Relaxed structures from a DFT study of an O vacancy in a stack of amorphous HfO2 and amorphous SiO2 between TiN(001) electrodes with 1.7 more O per nm²

They can include metastable forms and reference structures, such as a clean host or a free molecule. Learned potentials proposed many of the starting structures, and made any amorphous part.

A periodic cell (Hf35N65O121Si24Ti65), relaxed in r2SCAN:
310
Lattice="10.79 0 0 0 10.79 0 -0.2897 2.055 31.5144" pbc="T T T"
N 10.559 1.117 -0.002
N 1.419 3.571 -0.001
N 5.53 4.399 0.03
N 0.56 7.705 0.017
N 8.857 9.394 0.043
N 2.239 10.206 0.042
N 6.379 0.274 0.054
N 3.926 1.925 0.062
N 8.051 2.723 0.112
N 9.694 5.259 0.084
Ti 0.996 5.675 0.147
N 7.18 6.861 0.078
N 4.679 8.532 0.066
Ti 4.307 10.611 0.088
Ti 5.956 2.313 0.176
Ti 3.48 3.996 0.154
Ti 5.111 6.472 0.154
Ti 2.64 8.123 0.152
N 8.469 0.668 2.108
Ti 10.542 1.078 2.086
N 1.806 1.496 2.092
Ti 3.855 1.886 2.143
N 5.972 2.32 2.139
Ti 8.103 2.729 2.127
N 10.122 3.156 2.094
Ti 1.365 3.519 2.139
N 3.47 3.983 2.131
N 7.625 4.806 2.114
Ti 9.66 5.229 2.133
N 0.971 5.647 2.117
Ti 3.047 6.06 2.135
N 5.136 6.479 2.131
Ti 7.239 6.903 2.13
N 9.278 7.314 2.099
Ti 0.513 7.754 2.146
N 2.627 8.145 2.126
N 6.803 8.967 2.101
Ti 8.869 9.392 2.118
N 0.146 9.807 2.081
Ti 2.199 10.253 2.121
N 4.306 10.627 2.129
Ti 6.409 0.244 2.154
Ti 5.591 4.406 2.172
Ti 4.736 8.57 2.162
N 10.531 1.085 4.244
Ti 5.967 2.312 4.231
N 1.388 3.566 4.24
Ti 3.459 3.985 4.233
N 9.692 5.231 4.239
Ti 0.986 5.655 4.219
Ti 5.124 6.478 4.227
N 0.563 7.731 4.235
Ti 2.635 8.139 4.24
Ti 6.811 8.975 4.239
N 8.872 9.383 4.229
Ti 8.457 0.671 4.303
Ti 1.813 1.494 4.303
N 3.878 1.91 4.266
N 8.042 2.737 4.256
Ti 10.108 3.148 4.287
N 5.551 4.399 4.25
Ti 7.63 4.807 4.28
N 3.054 6.064 4.26
N 7.213 6.888 4.254
Ti 9.283 7.305 4.276
N 4.727 8.553 4.253
Ti 0.15 9.808 4.261
N 2.223 10.22 4.266
Ti 4.302 10.632 4.253
N 6.388 11.035 4.253
N 3.457 3.991 6.336
Ti 5.548 4.405 6.326
Ti 9.688 5.233 6.33
N 5.138 6.476 6.336
Ti 0.568 7.732 6.331
Ti 4.743 8.546 6.339
Ti 8.882 9.372 6.34
N 8.455 0.662 6.385
Ti 10.532 1.071 6.381
N 1.802 1.499 6.391
Ti 3.877 1.923 6.421
N 5.958 2.317 6.354
Ti 8.024 2.745 6.397
N 10.097 3.152 6.399
Ti 1.363 3.576 6.353
N 7.619 4.809 6.377
N 0.976 5.655 6.359
Ti 3.074 6.068 6.406
Ti 7.197 6.883 6.398
N 9.287 7.302 6.387
N 2.651 8.143 6.353
N 6.81 8.964 6.401
N 0.155 9.799 6.386
Ti 2.223 10.21 6.413
N 4.306 10.623 6.377
Ti 6.388 11.016 6.354
Ti 8.427 0.624 8.447
Ti 1.752 1.54 8.445
Ti 5.937 2.326 8.434
Ti 3.441 4.01 8.384
N 5.523 4.402 8.378
N 9.697 5.219 8.421
Ti 0.922 5.677 8.448
Ti 5.16 6.488 8.409
N 0.575 7.729 8.443
Ti 2.658 8.146 8.431
N 4.766 8.562 8.414
N 8.892 9.369 8.421
Ti 4.368 10.557 8.388
N 3.857 1.904 8.542
Ti 10.107 3.204 8.451
N 1.351 3.603 8.466
Ti 7.609 4.761 8.461
N 3.066 6.069 8.539
Ti 9.34 7.293 8.473
Ti 0.127 9.739 8.47
N 6.371 11.024 8.479
N 10.53 1.08 8.562
N 8.019 2.723 8.616
N 7.226 6.878 8.554
Ti 6.84 9.019 8.554
N 2.266 10.213 8.709
O 5.841 2.455 10.472
O 7.579 4.741 10.509
O 5.188 6.438 10.542
O 9.232 7.088 10.544
O 2.894 8.064 10.459
O 0.2 9.876 10.491
O 8.516 11.451 10.494
O 1.674 1.865 10.624
O 3.125 4.003 10.574
O 1.01 5.788 10.579
O 7.145 8.881 10.617
Hf 3.858 2.08 10.688
O 10.09 3.026 10.687
Hf 3.257 6.099 10.692
Hf 7.18 6.765 10.739
Hf 7.773 2.738 10.949
Hf 10.586 0.98 11.096
Hf 2.146 9.775 11.081
O 3.945 10.831 11.252
Hf 1.025 3.919 11.398
Hf 10.47 7.037 12.046
Hf 7.908 10.124 12.043
O 1.369 8.15 12.405
O 6.828 1.135 12.48
O 10.498 5.012 12.641
O 2.642 5.495 12.634
O 1.262 11.048 12.562
O 9.43 1.11 12.719
O 3.957 2.192 12.727
O 9.379 8.796 12.75
O 7.975 3.468 12.868
O 7.167 6.652 12.856
O 6.106 9.515 12.945
O 5.121 4.506 13.178
Hf 4.924 11.208 13.207
O 1.421 3.122 13.435
O 4.152 7.714 13.822
Hf 6.876 4.835 13.853
Hf 2.307 7.151 13.858
Hf 3.413 3.912 13.954
Hf 8.068 1.744 14.113
O 10.454 6.941 14.201
Hf 6.105 7.907 14.164
Hf 1.806 1.091 14.316
O 3.335 10.39 14.277
O 8.235 10.397 14.384
Hf 10.623 4.722 14.642
Hf 9.809 8.942 14.773
O 5.968 11.628 14.94
O 1.779 5.482 15.04
O 3.532 2.086 15.076
O 9.669 2.925 15.072
O 6.777 3.22 15.213
O 6.064 6.178 15.24
O 1.67 8.41 15.364
O 8.54 5.172 15.513
O 7.99 8.124 15.479
O 4.194 4.272 15.82
O 5.505 9.082 15.779
Hf 3.505 9.248 16.063
O 1.288 2.038 16.214
Hf 7.143 10.295 16.229
O 8.198 1.423 16.271
Hf 5.104 2.289 16.265
Hf 10.271 1.119 16.533
O 3.453 7.076 16.475
O 10.31 7.852 16.713
O -0.039 5.304 16.754
Hf 1.393 6.812 16.809
O 9.291 10.075 16.797
Hf 8.182 3.455 16.85
Hf 4.986 5.762 16.861
Hf 8.61 6.694 16.906
O 3.155 10.898 16.976
O 6.189 3.973 17.52
O 6.057 11.567 17.501
O 9.906 2.788 17.723
O 6.722 6.798 17.703
Hf 2.237 1.604 17.983
O 4.098 2.579 18.116
O 7.07 9.38 18.142
O 0.523 11.074 18.09
O 1.486 8.482 18.166
O 8.671 4.977 18.286
Hf 10.319 9.219 18.368
O 4.171 9.026 18.55
Hf 0.071 4.311 18.602
O 1.606 5.809 18.628
O 4.461 6.287 18.756
O 7.517 2.223 19.038
O 9.136 7.485 18.997
O 1.498 3.125 19.082
Hf 5.777 7.987 19.061
Hf 5.779 3.155 19.311
Hf 7.042 11.063 19.28
Hf 2.534 9.225 19.695
O 9.022 10.407 19.875
O 2.753 11.361 19.874
Hf 2.942 5.796 20.115
Hf 8.424 5.956 20.134
O 5.365 12.071 20.139
O 0.454 9.345 20.35
O 7.03 4.355 20.567
O 4.574 4.55 20.63
O 10.165 4.814 20.556
O 6.309 6.721 20.634
O 6.345 9.448 20.59
O 3.037 7.643 20.711
Si 3.954 11.744 20.889
Si 10.02 10.087 21.146
Si 5.885 5.281 21.295
O 1.735 5.164 21.576
O 4.18 10.3 21.624
O 3.773 2.182 21.923
O 10.581 11.37 21.919
Si 0.306 4.572 21.962
Si 5.727 9.862 22.026
O 8.409 6.257 22.052
O 9.301 9.117 22.235
O 0.405 3.003 22.296
O 6.564 11.171 22.511
O 5.759 5.218 22.885
Si 0.467 1.57 22.995
O 5.669 8.771 23.203
O 10.376 5.216 23.261
O 2.002 11.91 23.307
Si 3.388 1.915 23.507
O 6.599 2.825 23.521
Si 8.937 5.926 23.529
O 0.661 8.518 23.566
Si 9.833 8.697 23.726
Si 6.254 12.069 23.85
O 3.212 9.23 24.001
Si 6.427 4.341 24.095
O 4.648 11.88 24.12
O 9.146 7.346 24.266
O 7.885 4.998 24.358
Si 4.639 8.594 24.444
O 10.529 12.241 24.43
O 3.204 3.206 24.453
Si 1.777 8.915 24.678
O 4.356 7.033 24.76
O 9.559 9.856 24.809
O 7.111 11.492 25.048
O 5.42 4.283 25.365
O 1.264 10.235 25.439
Si -0.197 10.947 25.432
O 1.972 7.676 25.709
Si 3.868 3.937 25.763
O 5.16 9.219 25.845
O 2.987 5.259 26.041
Si 3.309 6.813 26.007
Si 7.184 11.587 26.674
O 10.271 11.369 26.922
O 7.898 2.213 26.962
O 3.766 3.147 27.154
O 7.891 10.211 27.151
O 5.651 11.743 27.191
O 4.011 7.397 27.355
Si 4.932 8.744 27.409
O 8.22 4.809 27.598
O 8.681 7.497 27.617
O 1.716 12.446 27.638
O 10.198 3.018 27.844
Si 8.596 3.268 27.987
Si 0.135 12.369 28.027
O 6.327 8.473 28.134
Si 7.917 8.883 28.111
O 4.175 9.907 28.266
Si 2.841 2.559 28.369
Si 8.54 6.123 28.535
Si 5.013 11.284 28.608
O 3.943 12.403 29.203
O 2.098 3.521 29.407
O 8.094 2.906 29.476
O 9.801 5.638 29.451
O 8.669 9.283 29.479
O -0.079 11.789 29.494
O 7.339 6.499 29.562
O 6.239 11.049 29.588
Ti 8.146 2.753 31.296
Ti 1.609 3.564 31.274
Ti 9.886 5.255 31.276
Ti 8.95 9.338 31.292
Ti -0.137 11.834 31.342
Ti 7.286 6.832 31.373
Ti 6.498 11.047 31.449
N 2.764 8.116 31.501

A periodic cell (Hf35N65O121Si24Ti65), relaxed in r2SCAN:
310
Lattice="10.79 0 0 0 10.79 0 -0.2897 2.055 31.5144" pbc="T T T"
N 6.375 0.282 0.05
N 5.527 4.407 0.025
N 0.557 7.713 0.012
N 8.853 9.402 0.038
N 2.235 10.214 0.039
N 3.922 1.933 0.056
N 8.047 2.731 0.108
Ti 3.476 4.004 0.148
N 9.691 5.266 0.078
Ti 0.993 5.683 0.141
Ti 5.108 6.481 0.148
N 7.177 6.869 0.073
Ti 2.637 8.131 0.147
N 4.676 8.54 0.061
Ti 4.303 10.619 0.083
Ti 5.952 2.32 0.17
Ti 6.405 0.253 2.148
N 8.465 0.677 2.104
Ti 10.538 1.087 2.081
N 1.802 1.504 2.087
Ti 3.851 1.895 2.137
N 5.968 2.328 2.133
Ti 8.1 2.738 2.122
N 10.118 3.165 2.089
Ti 1.362 3.527 2.134
N 3.466 3.991 2.124
N 7.621 4.815 2.109
Ti 9.656 5.238 2.127
N 0.967 5.655 2.111
Ti 3.044 6.068 2.129
N 5.132 6.487 2.125
Ti 7.236 6.912 2.125
N 9.274 7.322 2.094
Ti 0.509 7.762 2.14
N 2.624 8.153 2.12
N 6.8 8.976 2.096
Ti 8.865 9.4 2.113
N 0.142 9.816 2.076
Ti 2.196 10.262 2.117
N 4.302 10.635 2.123
Ti 5.587 4.414 2.166
Ti 4.733 8.578 2.156
N 10.528 1.094 4.239
Ti 5.963 2.321 4.226
N 1.384 3.575 4.234
Ti 3.456 3.994 4.227
N 5.547 4.408 4.244
N 9.688 5.239 4.233
Ti 0.983 5.664 4.213
Ti 5.12 6.487 4.22
N 7.21 6.897 4.247
N 0.56 7.739 4.229
Ti 2.631 8.148 4.234
N 4.723 8.562 4.247
Ti 6.807 8.983 4.234
N 8.868 9.392 4.224
Ti 4.298 10.641 4.247
N 6.384 11.044 4.248
Ti 8.453 0.68 4.298
Ti 1.81 1.503 4.297
N 3.874 1.919 4.26
N 8.038 2.746 4.251
Ti 10.104 3.157 4.281
Ti 7.626 4.816 4.275
N 3.05 6.073 4.253
Ti 9.279 7.314 4.27
Ti 0.146 9.816 4.256
N 2.219 10.229 4.26
N 5.954 2.326 6.348
Ti 1.36 3.586 6.347
N 3.454 4.001 6.33
Ti 5.544 4.414 6.319
Ti 9.684 5.242 6.324
N 5.134 6.485 6.33
Ti 0.564 7.742 6.325
N 2.647 8.152 6.347
Ti 4.739 8.556 6.332
Ti 8.878 9.382 6.333
Ti 6.384 11.026 6.348
N 8.451 0.671 6.38
Ti 10.528 1.08 6.375
N 1.798 1.508 6.385
Ti 3.873 1.932 6.416
Ti 8.02 2.754 6.392
N 10.093 3.161 6.394
N 7.615 4.819 6.371
N 0.972 5.664 6.353
Ti 3.071 6.077 6.399
Ti 7.193 6.892 6.391
N 9.283 7.311 6.38
N 6.806 8.973 6.394
N 0.151 9.808 6.38
Ti 2.219 10.22 6.407
N 4.303 10.633 6.372
Ti 8.423 0.633 8.442
Ti 1.748 1.551 8.44
Ti 5.932 2.336 8.428
Ti 10.103 3.214 8.445
Ti 3.437 4.02 8.378
N 5.519 4.412 8.371
N 9.693 5.229 8.415
Ti 0.918 5.687 8.44
Ti 5.156 6.497 8.402
N 0.571 7.739 8.437
Ti 2.655 8.156 8.425
N 4.762 8.572 8.407
N 8.888 9.378 8.415
Ti 4.365 10.567 8.383
N 3.853 1.913 8.537
N 1.347 3.612 8.46
Ti 7.605 4.772 8.455
N 3.062 6.079 8.53
N 7.222 6.889 8.546
Ti 9.335 7.303 8.466
Ti 6.835 9.028 8.546
Ti 0.123 9.749 8.463
N 6.367 11.034 8.473
N 10.526 1.09 8.557
N 8.015 2.733 8.61
N 2.262 10.223 8.702
O 5.837 2.465 10.468
O 7.574 4.754 10.502
O 5.184 6.449 10.535
O 9.228 7.1 10.536
O 2.893 8.075 10.453
O 0.197 9.884 10.483
O 8.511 11.461 10.49
O 1.67 1.875 10.615
O 3.119 4.014 10.569
O 1.008 5.799 10.571
O 7.14 8.892 10.608
Hf 3.853 2.091 10.684
O 10.086 3.034 10.681
Hf 3.252 6.108 10.682
Hf 7.174 6.778 10.733
Hf 7.769 2.751 10.937
Hf 10.582 0.987 11.087
Hf 2.145 9.789 11.073
O 3.945 10.843 11.24
Hf 1.02 3.927 11.388
Hf 10.469 7.051 12.033
Hf 7.901 10.13 12.038
O 1.367 8.167 12.396
O 6.825 1.141 12.477
O 10.496 5.027 12.628
O 2.65 5.517 12.63
O 1.259 11.063 12.551
O 9.43 1.107 12.716
O 3.943 2.197 12.725
O 9.372 8.801 12.746
O 7.158 6.668 12.848
O 7.974 3.476 12.854
O 6.097 9.518 12.938
O 5.114 4.513 13.165
Hf 4.927 11.219 13.201
O 1.421 3.14 13.429
Hf 6.868 4.846 13.834
Hf 2.296 7.162 13.85
O 4.137 7.756 13.88
Hf 3.411 3.923 13.956
Hf 8.075 1.751 14.102
O 10.47 6.953 14.19
Hf 6.113 7.92 14.178
Hf 1.806 1.107 14.309
O 3.327 10.405 14.258
O 8.221 10.396 14.385
Hf 10.632 4.748 14.63
Hf 9.798 8.951 14.771
O 5.959 11.637 14.943
O 1.791 5.49 15.037
O 3.526 2.099 15.078
O 9.671 2.955 15.059
O 6.779 3.233 15.191
O 6.055 6.179 15.23
O 1.672 8.408 15.371
O 8.544 5.196 15.5
O 7.993 8.117 15.476
O 4.204 4.276 15.82
O 5.521 9.097 15.787
Hf 3.514 9.242 16.017
O 8.206 1.442 16.246
O 1.287 2.017 16.216
Hf 7.143 10.32 16.248
Hf 5.113 2.302 16.264
Hf 10.268 1.115 16.545
O 3.465 7.086 16.501
O 10.315 7.867 16.713
Hf 8.21 3.491 16.794
O -0.034 5.312 16.751
Hf 1.403 6.82 16.822
O 9.267 10.082 16.821
Hf 4.991 5.762 16.868
Hf 8.616 6.709 16.918
O 3.161 10.869 16.969
O 6.213 3.945 17.519
O 6.085 11.6 17.517
O 9.898 2.793 17.71
O 6.72 6.795 17.697
Hf 2.255 1.581 17.981
O 4.1 2.566 18.11
O 7.05 9.376 18.148
O 0.52 11.06 18.092
O 1.482 8.462 18.197
O 8.673 4.977 18.274
Hf 10.323 9.22 18.382
Hf 0.077 4.303 18.597
O 1.617 5.788 18.627
O 4.174 9.022 18.608
O 4.468 6.271 18.767
O 9.13 7.478 18.996
O 7.533 2.179 19.135
O 1.494 3.102 19.069
Hf 5.777 7.976 19.072
Hf 5.806 3.121 19.314
Hf 7.04 11.039 19.316
Hf 2.533 9.193 19.732
O 9.017 10.378 19.892
O 2.732 11.341 19.88
Hf 2.948 5.76 20.119
Hf 8.427 5.942 20.135
O 5.341 12.045 20.139
O 0.446 9.32 20.368
O 7.04 4.343 20.567
O 4.585 4.519 20.629
O 10.166 4.801 20.551
O 6.316 6.704 20.634
O 6.342 9.423 20.612
O 3.028 7.599 20.735
Si 3.934 11.724 20.893
Si 10.012 10.058 21.165
Si 5.89 5.264 21.291
O 1.736 5.123 21.575
O 4.16 10.278 21.629
O 3.752 2.162 21.927
O 10.58 11.337 21.936
Si 0.301 4.549 21.96
Si 5.709 9.846 22.037
O 8.417 6.245 22.052
O 0.365 2.979 22.294
O 9.287 9.093 22.254
O 6.542 11.16 22.514
O 5.759 5.216 22.882
Si 0.447 1.554 23.007
O 5.656 8.761 23.218
O 10.38 5.204 23.26
O 1.982 11.912 23.332
Si 3.374 1.909 23.514
O 6.576 2.816 23.515
Si 8.938 5.906 23.53
O 0.651 8.501 23.582
Si 9.822 8.675 23.744
Si 6.235 12.061 23.851
O 3.199 9.219 24.012
Si 6.42 4.333 24.092
O 4.631 11.871 24.128
O 9.14 7.321 24.28
O 3.202 3.209 24.45
O 7.885 4.974 24.352
O 10.502 12.225 24.438
Si 4.626 8.585 24.457
Si 1.765 8.904 24.693
O 4.344 7.025 24.776
O 9.546 9.833 24.827
O 7.099 11.491 25.047
O 5.417 4.284 25.366
O 1.25 10.226 25.447
Si -0.214 10.932 25.442
O 1.963 7.671 25.729
Si 3.865 3.935 25.763
O 5.144 9.214 25.857
Si 3.3 6.806 26.025
O 2.979 5.252 26.055
Si 7.169 11.586 26.672
O 10.26 11.358 26.933
O 7.882 2.213 26.963
O 7.876 10.21 27.148
O 3.766 3.139 27.151
O 5.635 11.738 27.188
O 4.003 7.39 27.372
Si 4.922 8.739 27.421
O 8.213 4.812 27.592
O 8.673 7.5 27.613
O 1.707 12.451 27.631
O 10.188 3.018 27.829
Si 8.587 3.27 27.98
Si 0.127 12.371 28.023
O 6.32 8.474 28.142
Si 7.91 8.884 28.11
O 4.166 9.905 28.279
Si 2.835 2.56 28.364
Si 8.534 6.125 28.529
Si 5.003 11.285 28.609
O 3.932 12.403 29.203
O 2.092 3.525 29.401
O 9.796 5.642 29.445
O 8.092 2.912 29.472
O 8.665 9.288 29.474
O -0.082 11.801 29.494
O 7.335 6.5 29.558
O 6.236 11.058 29.583
Ti 8.142 2.762 31.291
Ti 1.606 3.572 31.268
Ti 9.883 5.263 31.27
Ti 8.947 9.346 31.286
Ti -0.14 11.842 31.34
Ti 7.282 6.84 31.368
Ti 6.496 11.056 31.444
N 10.265 3.18 31.509
N 1.125 5.634 31.508
N 2.76 8.125 31.495

A periodic cell (Hf35N65O121Si24Ti65), relaxed in r2SCAN:
310
Lattice="10.79 0 0 0 10.79 0 -0.2897 2.055 31.5144" pbc="T T T"
N 10.559 1.119 -0.002
N 1.419 3.573 -0.002
N 5.531 4.4 0.029
N 0.561 7.706 0.015
N 8.857 9.394 0.041
N 2.24 10.207 0.042
N 6.38 0.275 0.053
N 3.927 1.927 0.06
N 8.052 2.724 0.11
N 9.695 5.26 0.082
Ti 0.997 5.676 0.146
N 7.181 6.863 0.076
N 4.68 8.533 0.065
Ti 4.307 10.612 0.087
Ti 5.957 2.313 0.174
Ti 3.481 3.998 0.152
Ti 5.112 6.474 0.152
Ti 2.641 8.124 0.151
N 8.47 0.67 2.107
Ti 10.543 1.08 2.084
N 1.807 1.497 2.09
Ti 3.856 1.888 2.141
N 5.973 2.321 2.137
Ti 8.105 2.731 2.126
N 10.123 3.158 2.093
Ti 1.367 3.52 2.138
N 3.471 3.984 2.129
N 7.626 4.808 2.112
Ti 9.661 5.231 2.131
N 0.972 5.648 2.116
Ti 3.049 6.061 2.134
N 5.137 6.48 2.129
Ti 7.241 6.905 2.129
N 9.279 7.315 2.098
Ti 0.513 7.755 2.144
N 2.628 8.146 2.124
N 6.804 8.968 2.099
Ti 8.87 9.393 2.117
N 0.147 9.808 2.079
Ti 2.201 10.254 2.12
N 4.307 10.628 2.127
Ti 6.41 0.245 2.152
Ti 5.592 4.407 2.171
Ti 4.738 8.571 2.16
N 10.533 1.087 4.242
Ti 5.969 2.314 4.23
N 1.39 3.568 4.239
Ti 3.461 3.986 4.232
N 5.552 4.4 4.249
N 9.694 5.232 4.237
Ti 0.988 5.656 4.217
Ti 5.125 6.479 4.225
N 0.565 7.732 4.234
Ti 2.636 8.139 4.239
Ti 6.812 8.975 4.238
N 8.873 9.384 4.228
Ti 8.459 0.672 4.302
Ti 1.815 1.495 4.3
N 3.88 1.911 4.264
N 8.044 2.738 4.255
Ti 10.109 3.149 4.286
Ti 7.632 4.808 4.279
N 3.055 6.065 4.258
N 7.215 6.889 4.252
Ti 9.285 7.306 4.275
N 4.728 8.554 4.252
Ti 0.151 9.808 4.259
N 2.224 10.221 4.264
Ti 4.303 10.633 4.251
N 6.389 11.036 4.251
N 3.46 3.992 6.336
Ti 5.549 4.406 6.324
Ti 9.69 5.235 6.33
N 5.14 6.477 6.335
Ti 0.57 7.733 6.33
Ti 4.744 8.547 6.337
Ti 8.884 9.374 6.338
N 8.457 0.663 6.383
Ti 10.535 1.072 6.379
N 1.804 1.5 6.389
Ti 3.878 1.924 6.419
N 5.96 2.318 6.351
Ti 8.027 2.746 6.395
N 10.1 3.153 6.398
Ti 1.366 3.577 6.352
N 7.621 4.811 6.376
N 0.978 5.656 6.359
Ti 3.076 6.068 6.405
Ti 7.199 6.884 6.396
N 9.289 7.303 6.385
N 2.652 8.143 6.353
N 6.812 8.965 6.398
N 0.157 9.8 6.384
Ti 2.225 10.211 6.41
N 4.308 10.624 6.375
Ti 6.389 11.017 6.351
Ti 8.43 0.626 8.444
Ti 1.754 1.539 8.444
Ti 5.941 2.327 8.431
Ti 10.11 3.206 8.45
Ti 3.443 4.011 8.384
N 5.525 4.403 8.376
N 9.7 5.221 8.42
Ti 0.925 5.678 8.45
Ti 5.16 6.489 8.408
N 0.577 7.73 8.442
Ti 2.66 8.146 8.431
N 4.767 8.563 8.412
N 8.894 9.37 8.419
Ti 4.369 10.557 8.385
N 3.86 1.904 8.539
N 1.354 3.603 8.466
Ti 7.61 4.763 8.46
N 3.068 6.069 8.541
Ti 9.342 7.294 8.471
Ti 6.841 9.021 8.549
Ti 0.13 9.741 8.468
N 6.373 11.026 8.476
N 10.532 1.081 8.561
N 8.022 2.726 8.614
N 7.227 6.881 8.551
N 2.269 10.213 8.704
O 5.846 2.454 10.466
O 7.579 4.747 10.506
O 5.189 6.442 10.539
O 9.235 7.092 10.545
O 2.891 8.063 10.461
O 0.205 9.875 10.488
O 8.518 11.455 10.493
O 1.678 1.856 10.619
O 3.126 4.001 10.58
O 1.017 5.789 10.58
O 7.145 8.885 10.611
Hf 3.862 2.075 10.684
O 10.093 3.026 10.686
Hf 3.257 6.098 10.695
Hf 7.179 6.772 10.736
Hf 7.776 2.743 10.944
Hf 10.588 0.979 11.095
Hf 2.147 9.774 11.088
O 3.944 10.83 11.252
Hf 1.028 3.914 11.397
Hf 10.467 7.045 12.049
Hf 7.904 10.131 12.037
O 1.37 8.145 12.418
O 6.831 1.14 12.481
O 10.512 5.02 12.644
O 2.649 5.501 12.647
O 1.259 11.041 12.563
O 9.432 1.119 12.719
O 3.99 2.193 12.721
O 9.379 8.815 12.745
O 7.976 3.48 12.86
O 7.168 6.668 12.853
O 6.107 9.518 12.941
O 5.121 4.517 13.142
Hf 4.926 11.204 13.211
O 1.458 3.095 13.395
Hf 6.863 4.846 13.836
O 4.158 7.733 13.827
Hf 3.424 3.895 13.923
Hf 2.322 7.154 13.868
Hf 8.07 1.757 14.106
O 10.39 6.952 14.203
Hf 6.115 7.92 14.177
Hf 1.799 1.097 14.316
O 3.329 10.394 14.274
O 8.223 10.404 14.388
Hf 10.576 4.788 14.654
Hf 9.787 8.964 14.774
O 5.96 11.636 14.945
O 3.525 2.085 15.07
O 9.658 2.966 15.07
O 1.732 5.51 15.055
O 6.765 3.234 15.195
O 6.046 6.181 15.227
O 1.661 8.418 15.362
O 8.519 5.198 15.514
O 7.978 8.136 15.492
O 4.187 4.277 15.796
O 5.5 9.099 15.782
Hf 3.499 9.256 16.058
O 1.279 2.042 16.217
Hf 7.133 10.316 16.242
O 8.193 1.448 16.256
Hf 5.099 2.3 16.261
Hf 10.259 1.135 16.544
O 3.445 7.079 16.464
O 10.302 7.891 16.713
Hf 8.183 3.486 16.818
O -0.087 5.355 16.777
Hf 1.379 6.835 16.817
O 9.259 10.102 16.825
Hf 4.975 5.76 16.853
Hf 8.611 6.716 16.927
O 3.14 10.901 16.974
O 6.186 3.963 17.513
O 6.062 11.592 17.512
O 9.892 2.812 17.716
O 6.706 6.802 17.696
Hf 2.234 1.613 17.984
O 4.088 2.585 18.109
O 7.042 9.383 18.146
O 0.509 11.085 18.096
O 1.478 8.492 18.178
O 8.645 4.983 18.291
Hf 10.312 9.24 18.378
Hf 0.054 4.326 18.61
O 1.597 5.812 18.625
O 4.155 9.029 18.552
O 4.446 6.283 18.747
O 9.126 7.487 18.997
O 7.515 2.205 19.088
O 1.484 3.135 19.078
Hf 5.757 7.984 19.058
Hf 5.784 3.144 19.31
Hf 7.03 11.056 19.301
Hf 2.528 9.223 19.71
O 9.01 10.396 19.889
O 2.733 11.364 19.876
Hf 2.933 5.787 20.111
Hf 8.406 5.959 20.138
O 5.342 12.066 20.139
O 0.447 9.345 20.361
O 7.02 4.353 20.572
O 4.564 4.542 20.625
O 10.147 4.814 20.561
O 6.296 6.715 20.628
O 6.324 9.438 20.597
O 3.039 7.633 20.711
Si 3.933 11.744 20.893
Si 10.01 10.08 21.159
Si 5.871 5.277 21.293
O 1.717 5.167 21.572
O 4.155 10.296 21.625
O 3.755 2.18 21.93
O 10.568 11.367 21.926
Si 0.292 4.572 21.964
Si 5.703 9.856 22.029
O 8.395 6.262 22.056
O 9.291 9.11 22.247
O 0.389 3.003 22.299
O 6.541 11.167 22.511
O 5.742 5.22 22.883
Si 0.451 1.57 23.002
O 5.651 8.767 23.206
O 10.362 5.216 23.263
O 1.984 11.912 23.318
Si 3.372 1.915 23.514
O 6.578 2.823 23.517
Si 8.922 5.924 23.531
O 0.649 8.509 23.579
Si 9.821 8.691 23.738
Si 6.236 12.067 23.85
O 3.198 9.226 24.007
Si 6.41 4.34 24.091
O 4.631 11.879 24.126
O 9.132 7.34 24.276
O 7.869 4.992 24.355
Si 4.625 8.589 24.45
O 10.511 12.24 24.435
O 3.19 3.208 24.456
Si 1.765 8.912 24.689
O 4.341 7.029 24.768
O 9.548 9.851 24.819
O 7.099 11.494 25.046
O 5.407 4.285 25.364
O 1.252 10.236 25.443
Si -0.209 10.946 25.437
O 1.963 7.679 25.725
Si 3.856 3.938 25.766
O 5.149 9.216 25.849
Si 3.298 6.812 26.019
O 2.974 5.258 26.051
Si 7.175 11.588 26.672
O 10.263 11.367 26.928
O 7.89 2.213 26.962
O 7.881 10.211 27.148
O 3.763 3.145 27.156
O 5.642 11.741 27.19
O 4.006 7.393 27.364
Si 4.926 8.741 27.414
O 8.216 4.81 27.596
O 8.677 7.498 27.615
O 1.711 12.448 27.635
O 10.193 3.018 27.838
Si 8.591 3.269 27.985
Si 0.131 12.371 28.027
O 6.323 8.473 28.136
Si 7.913 8.884 28.11
O 4.17 9.906 28.271
Si 2.837 2.559 28.369
Si 8.537 6.124 28.533
Si 5.008 11.284 28.609
O 3.937 12.401 29.204
O 2.094 3.521 29.406
O 9.799 5.639 29.448
O 8.094 2.907 29.474
O 8.667 9.286 29.475
O -0.079 11.794 29.495
O 7.338 6.5 29.561
O 6.238 11.052 29.585
Ti 8.147 2.755 31.294
Ti 1.609 3.566 31.275
Ti 9.886 5.257 31.273
Ti 8.951 9.34 31.288
Ti -0.135 11.835 31.343
Ti 7.287 6.834 31.372
Ti 6.499 11.049 31.447
N 2.765 8.118 31.5
